Relaxed crystal structures

ZrTi2C (I4/mmm), relaxed in r2SCAN:
{"group": "I4/mmm", "cell": {"a": 3.297, "c": 11.669}, "sites": [["Zr", "2a", 0, 0, 0], ["Ti", "4e", 0, 0, 0.3198], ["C", "2b", 0, 0, 0.5]]}

ZrTi2C (P63/mmc), relaxed in r2SCAN:
{"group": "P6_3/mmc", "cell": {"a": 3.093, "c": 15.158}, "sites": [["Zr", "2b", 0, 0, 0.25], ["Ti", "4f", "1/3", "2/3", 0.0751], ["C", "2a", 0, 0, 0]]}

ZrTi2C (P-3m1), relaxed in r2SCAN:
{"group": "P-3m1", "cell": {"a": 3.11, "c": 134.451}, "sites": [["Ti", "2d", "1/3", "2/3", 0.0095], ["Ti", "2c", 0, 0, 0.0262], ["Ti", "2d", "2/3", "1/3", 0.0451], ["Ti", "2d", "1/3", "2/3", 0.0619], ["Ti", "2c", 0, 0, 0.0808], ["Ti", "2d", "2/3", "1/3", 0.0975], ["Ti", "2d", "1/3", "2/3", 0.1165], ["Ti", "2c", 0, 0, 0.1332], ["Ti", "2d", "2/3", "1/3", 0.1521], ["Ti", "2d", "1/3", "2/3", 0.1689], ["Ti", "2c", 0, 0, 0.1878], ["Ti", "2d", "2/3", "1/3", 0.2045], ["Ti", "2d", "1/3", "2/3", 0.2234], ["Ti", "2c", 0, 0, 0.2402], ["Ti", "2d", "2/3", "1/3", 0.2591], ["Ti", "2d", "1/3", "2/3", 0.2759], ["Ti", "2c", 0, 0, 0.2948], ["Ti", "2d", "2/3", "1/3", 0.3116], ["C", "2d", "2/3", "1/3", 0.0178], ["C", "2c", 0, 0, 0.0535], ["C", "2d", "1/3", "2/3", 0.0892], ["C", "2d", "2/3", "1/3", 0.1248], ["C", "2c", 0, 0, 0.1605], ["C", "2d", "1/3", "2/3", 0.1962], ["C", "2d", "2/3", "1/3", 0.2318], ["C", "2c", 0, 0, 0.2675], ["C", "2d", "1/3", "2/3", 0.3032], ["Zr", "2d", "1/3", "2/3", 0.3313], ["Zr", "2d", "2/3", "1/3", 0.3508], ["Zr", "2d", "1/3", "2/3", 0.3707], ["Zr", "2d", "2/3", "1/3", 0.3907], ["Zr", "2d", "1/3", "2/3", 0.4105], ["Zr", "2d", "2/3", "1/3", 0.4303], ["Zr", "2d", "1/3", "2/3", 0.4503], ["Zr", "2d", "2/3", "1/3", 0.4702], ["Zr", "2d", "1/3", "2/3", 0.49]]}

ZrTi2C (P3m1), relaxed in r2SCAN:
{"group": "P3m1", "cell": {"a": 6.18, "c": 38.096}, "sites": [["Ti", "1a", 0, 0, 0], ["Ti", "3d", 0.5021, 0.4979, 0.001], ["Ti", "1b", "1/3", "2/3", 0.0602], ["Ti", "3d", 0.8392, 0.1608, 0.0611], ["Ti", "1c", "2/3", "1/3", 0.1303], ["Ti", "3d", 0.1569, 0.8431, 0.1283], ["Ti", "1a", 0, 0, 0.19], ["Ti", "3d", 0.5097, 0.4903, 0.1917], ["Ti", "1b", "1/3", "2/3", 0.26], ["Ti", "3d", 0.8235, 0.1765, 0.2584], ["Ti", "1c", "2/3", "1/3", 0.32], ["Ti", "3d", 0.1764, 0.8236, 0.3216], ["Ti", "1a", 0, 0, 0.3898], ["Ti", "3d", 0.4902, 0.5098, 0.3884], ["Ti", "1b", "1/3", "2/3", 0.45], ["Ti", "3d", 0.843, 0.157, 0.4514], ["Ti", "1c", "2/3", "1/3", 0.52], ["Ti", "3d", 0.1565, 0.8435, 0.5183], ["Ti", "1a", 0, 0, 0.5799], ["Ti", "3d", 0.5053, 0.4947, 0.581], ["Zr", "1b", "1/3", "2/3", 0.6466], ["Zr", "3d", 0.8339, 0.1661, 0.6492], ["Zr", "1a", 0, 0, 0.7199], ["Zr", "3d", 0.4997, 0.5003, 0.719], ["Zr", "1b", "1/3", "2/3", 0.7897], ["Zr", "3d", 0.8335, 0.1665, 0.7901], ["Zr", "1a", 0, 0, 0.8606], ["Zr", "3d", 0.4999, 0.5001, 0.8603], ["Zr", "1c", "2/3", "1/3", 0.9308], ["Zr", "3d", 0.1661, 0.8339, 0.9306], ["C", "1c", "2/3", "1/3", 0.0313], ["C", "3d", 0.1676, 0.8324, 0.0298], ["C", "1a", 0, 0, 0.0954], ["C", "3d", 0.8334, 0.1666, 0.1601], ["C", "1c", "2/3", "1/3", 0.225], ["C", "3d", 0.5, 0.5, 0.29], ["C", "1b", "1/3", "2/3", 0.355], ["C", "3d", 0.1666, 0.8334, 0.4199], ["C", "1a", 0, 0, 0.4848], ["C", "3d", 0.8328, 0.1672, 0.5498]]}

ZrTi2C (C2/m), relaxed in r2SCAN:
{"group": "C2/m", "cell": {"a": 5.351, "b": 9.286, "c": 47.665, "beta": 94.27}, "sites": [["C", "2a", 0, 0, 0], ["C", "4g", 0, 0.3323, 0], ["Ti", "4i", 0.366, 0, 0.0253], ["Ti", "8j", 0.342, 0.3408, 0.0243], ["C", "4i", 0.7037, 0, 0.0521], ["Ti", "4i", 0.0416, 0, 0.0789], ["Ti", "8j", 0.0656, 0.3407, 0.08], ["C", "4i", 0.4075, 0, 0.1042], ["C", "8j", 0.4076, 0.3324, 0.1042], ["Ti", "4i", 0.7732, 0, 0.1295], ["Ti", "8j", 0.7497, 0.341, 0.1286], ["C", "4i", 0.1107, 0, 0.1562], ["Ti", "4i", 0.4466, 0, 0.1838], ["Ti", "8j", 0.4707, 0.3404, 0.1838], ["C", "4i", 0.8102, 0, 0.2084], ["C", "8j", 0.8136, 0.3322, 0.2088], ["Ti", "4i", 0.159, 0, 0.233], ["Ti", "8j", 0.1626, 0.3347, 0.2319], ["Ti", "4i", 0.8681, 0, 0.2862], ["Zr", "8j", 0.8549, 0.3375, 0.2868], ["Ti", "4i", 0.2178, 0, 0.3384], ["Zr", "8j", 0.241, 0.3411, 0.3387], ["Ti", "4i", 0.9374, 0, 0.3917], ["Zr", "8j", 0.9154, 0.3412, 0.3918], ["Ti", "4i", 0.2934, 0, 0.4453], ["Zr", "8j", 0.3045, 0.3368, 0.4447], ["Zr", "2c", 0, 0, 0.5], ["Zr", "4h", 0, 0.3368, 0.5]]}

ZrTi2C (C2/m), relaxed in r2SCAN:
{"group": "C2/m", "cell": {"a": 5.411, "b": 9.523, "c": 5.309, "beta": 109.36}, "sites": [["C", "4g", 0, 0.327, 0], ["Zr", "4i", 0.7441, 0, 0.2602], ["Ti", "8j", 0.7592, 0.322, 0.2385]]}

ZrTi2C (R-3m), relaxed in r2SCAN:
{"group": "R-3m", "cell": {"a": 3.111, "c": 44.814}, "sites": [["Ti", "6c", 0, 0, 0.3617], ["Ti", "6c", 0, 0, 0.0787], ["C", "6c", 0, 0, 0.7204], ["Zr", "6c", 0, 0, 0.8045]]}

ZrTi2C (P63/mmc), relaxed in r2SCAN:
{"group": "P6_3/mmc", "cell": {"a": 3.111, "c": 44.765}, "sites": [["C", "2a", 0, 0, 0], ["Ti", "4f", "1/3", "2/3", 0.0251], ["Ti", "4e", 0, 0, 0.082], ["C", "4f", "1/3", "2/3", 0.1074], ["Ti", "4f", "2/3", "1/3", 0.1324], ["Zr", "4f", "1/3", "2/3", 0.1915], ["Zr", "2d", "2/3", "1/3", 0.25]]}

ZrTi2C (Cmcm), relaxed in r2SCAN:
{"group": "Cmcm", "cell": {"a": 9.292, "b": 5.371, "c": 34.916}, "sites": [["C", "4a", 0, 0, 0], ["Ti", "8f", 0, 0.3171, 0.0374], ["Ti", "16h", 0.3406, 0.3422, 0.0373], ["C", "8f", 0, 0.6655, 0.0708], ["C", "16h", 0.3326, 0.6677, 0.0713], ["Ti", "8f", 0, 0.9968, 0.1046], ["Ti", "16h", 0.3349, 0.0019, 0.1027], ["Ti", "8f", 0, 0.6674, 0.1768], ["Zr", "16h", 0.3322, 0.6701, 0.1768], ["Zr", "4c", 0, 0.9895, 0.25], ["Zr", "8g", 0.339, 0.0066, 0.25]]}

ZrTi2C (Pmmn), relaxed in r2SCAN:
{"group": "Pmmn", "origin": 1, "cell": {"a": 3.108, "b": 4.314, "c": 9.321}, "sites": [["Ti", "2a", 0, 0, 0.0681], ["C", "2b", 0, 0.5, 0.0896], ["Ti", "2a", 0, 0, 0.7604], ["Zr", "2a", 0, 0, 0.422]]}

ZrTi2C (P-3m1), relaxed in r2SCAN:
{"group": "P-3m1", "cell": {"a": 3.1, "c": 7.55}, "sites": [["C", "1a", 0, 0, 0], ["Ti", "2d", "1/3", "2/3", 0.1507], ["Zr", "1b", 0, 0, 0.5]]}

ZrTi2C (P2/m), relaxed in r2SCAN:
{"group": "P2/m", "cell": {"a": 5.299, "b": 3.118, "c": 76.152, "beta": 91.27}, "sites": [["Ti", "2m", 0.1793, 0, 0.0167], ["Ti", "2n", 0.6793, 0.5, 0.0167], ["Ti", "2m", 0.5211, 0, 0.0465], ["Ti", "2n", 0.0211, 0.5, 0.0465], ["Ti", "2m", 0.8796, 0, 0.08], ["Ti", "2n", 0.3796, 0.5, 0.08], ["Ti", "2m", 0.2215, 0, 0.1097], ["Ti", "2n", 0.7214, 0.5, 0.1097], ["Ti", "2m", 0.5806, 0, 0.1432], ["Ti", "2n", 0.0806, 0.5, 0.1432], ["Ti", "2m", 0.9224, 0, 0.1729], ["Ti", "2n", 0.4224, 0.5, 0.1729], ["Ti", "2m", 0.2809, 0, 0.2064], ["Ti", "2n", 0.7809, 0.5, 0.2064], ["Ti", "2m", 0.6227, 0, 0.2362], ["Ti", "2n", 0.1229, 0.5, 0.2361], ["Ti", "2m", 0.983, 0, 0.2695], ["Ti", "2n", 0.4776, 0.5, 0.2697], ["Ti", "2m", 0.3196, 0, 0.2999], ["Ti", "2n", 0.8224, 0.5, 0.299], ["C", "2m", 0.8502, 0, 0.0316], ["C", "2n", 0.3502, 0.5, 0.0316], ["C", "2m", 0.5505, 0, 0.0948], ["C", "2n", 0.0505, 0.5, 0.0948], ["C", "2m", 0.2515, 0, 0.158], ["C", "2n", 0.7515, 0.5, 0.158], ["C", "2m", 0.9517, 0, 0.2213], ["C", "2n", 0.4519, 0.5, 0.2213], ["C", "2m", 0.6491, 0, 0.2843], ["C", "2n", 0.1522, 0.5, 0.2848], ["Zr", "2m", 0.6885, 0, 0.3319], ["Zr", "2n", 0.1925, 0.5, 0.3377], ["Zr", "2n", 0.7153, 0.5, 0.3661], ["Zr", "2m", 0.2191, 0, 0.376], ["Zr", "2m", 0.7172, 0, 0.402], ["Zr", "2n", 0.22, 0.5, 0.4135], ["Zr", "2n", 0.7319, 0.5, 0.4384], ["Zr", "2m", 0.2355, 0, 0.4508], ["Zr", "2m", 0.7409, 0, 0.4752], ["Zr", "2n", 0.2451, 0.5, 0.4879]]}

ZrTi2C (Cm), relaxed in r2SCAN:
{"group": "Cm", "cell": {"a": 5.357, "b": 9.297, "c": 45.009, "beta": 92.24}, "sites": [["Ti", "2a", 0.002, 0, 0], ["Ti", "4b", 1.0036, 0.3331, 0.0012], ["C", "2a", 0.3467, 0, 0.0255], ["C", "4b", 0.3436, 0.3323, 0.0257], ["Ti", "2a", 0.7021, 0, 0.052], ["Ti", "4b", 0.6792, 0.3411, 0.0519], ["C", "2a", 0.0298, 0, 0.081], ["Ti", "2a", 0.3588, 0, 0.1093], ["Ti", "4b", 0.3821, 0.3411, 0.1103], ["C", "2a", 0.7166, 0, 0.136], ["C", "4b", 0.7164, 0.3323, 0.136], ["Ti", "2a", 0.0747, 0, 0.1628], ["Ti", "4b", 0.0507, 0.3408, 0.1616], ["C", "2a", 0.4041, 0, 0.191], ["Ti", "2a", 0.7335, 0, 0.2193], ["Ti", "4b", 0.7576, 0.3408, 0.2205], ["C", "2a", 0.0918, 0, 0.2461], ["C", "4b", 0.0919, 0.3324, 0.2461], ["Ti", "2a", 0.4496, 0, 0.2728], ["Ti", "4b", 0.4261, 0.3411, 0.2718], ["C", "2a", 0.7785, 0, 0.301], ["Ti", "2a", 0.1061, 0, 0.3301], ["Ti", "4b", 0.1291, 0.3409, 0.3302], ["C", "2a", 0.4615, 0, 0.3563], ["C", "4b", 0.4646, 0.3322, 0.3563], ["Ti", "2a", 0.8054, 0, 0.3821], ["Ti", "4b", 0.8049, 0.3334, 0.3808], ["Ti", "2a", 0.4883, 0, 0.438], ["Ti", "4b", 0.4888, 0.3331, 0.438], ["C", "2a", 0.8302, 0, 0.4634], ["C", "4b", 0.8304, 0.3333, 0.4633], ["Ti", "2a", 0.1723, 0, 0.4883], ["Ti", "4b", 0.1717, 0.3331, 0.4884], ["Zr", "2a", 0.8627, 0, 0.547], ["Zr", "4b", 0.8517, 0.3371, 0.5477], ["Ti", "2a", 0.2039, 0, 0.6045], ["Zr", "4b", 0.2159, 0.3373, 0.6048], ["Ti", "2a", 0.9026, 0, 0.6603], ["Zr", "4b", 0.8817, 0.3406, 0.6607], ["Ti", "2a", 0.2364, 0, 0.7168], ["Zr", "4b", 0.2577, 0.3406, 0.7169], ["Ti", "2a", 0.9404, 0, 0.7725], ["Zr", "4b", 0.9191, 0.3406, 0.7724], ["Ti", "2a", 0.2739, 0, 0.829], ["Zr", "4b", 0.2947, 0.3406, 0.8286], ["Ti", "2a", 0.9718, 0, 0.885], ["Zr", "4b", 0.9606, 0.3371, 0.8845], ["Zr", "2a", 0.3143, 0, 0.9421], ["Zr", "4b", 0.3235, 0.3365, 0.9415]]}

ZrTi2C (R-3m), relaxed in r2SCAN:
{"group": "R-3m", "cell": {"a": 3.096, "c": 90.603}, "sites": [["Zr", "6c", 0, 0, 0.1226], ["Zr", "6c", 0, 0, 0.1812], ["Ti", "6c", 0, 0, 0.2399], ["Ti", "6c", 0, 0, 0.2936], ["Ti", "6c", 0, 0, 0.3476], ["Ti", "6c", 0, 0, 0.4016], ["C", "6c", 0, 0, 0.027], ["C", "6c", 0, 0, 0.0811]]}

ZrTi2C (R-3m), relaxed in r2SCAN:
{"group": "R-3m", "cell": {"a": 3.109, "c": 89.662}, "sites": [["Zr", "6c", 0, 0, 0.1224], ["Zr", "6c", 0, 0, 0.1814], ["Ti", "6c", 0, 0, 0.6809], ["Ti", "6c", 0, 0, 0.0393], ["Ti", "6c", 0, 0, 0.4011], ["Ti", "6c", 0, 0, 0.2404], ["C", "6c", 0, 0, 0.3601], ["C", "6c", 0, 0, 0.0804]]}
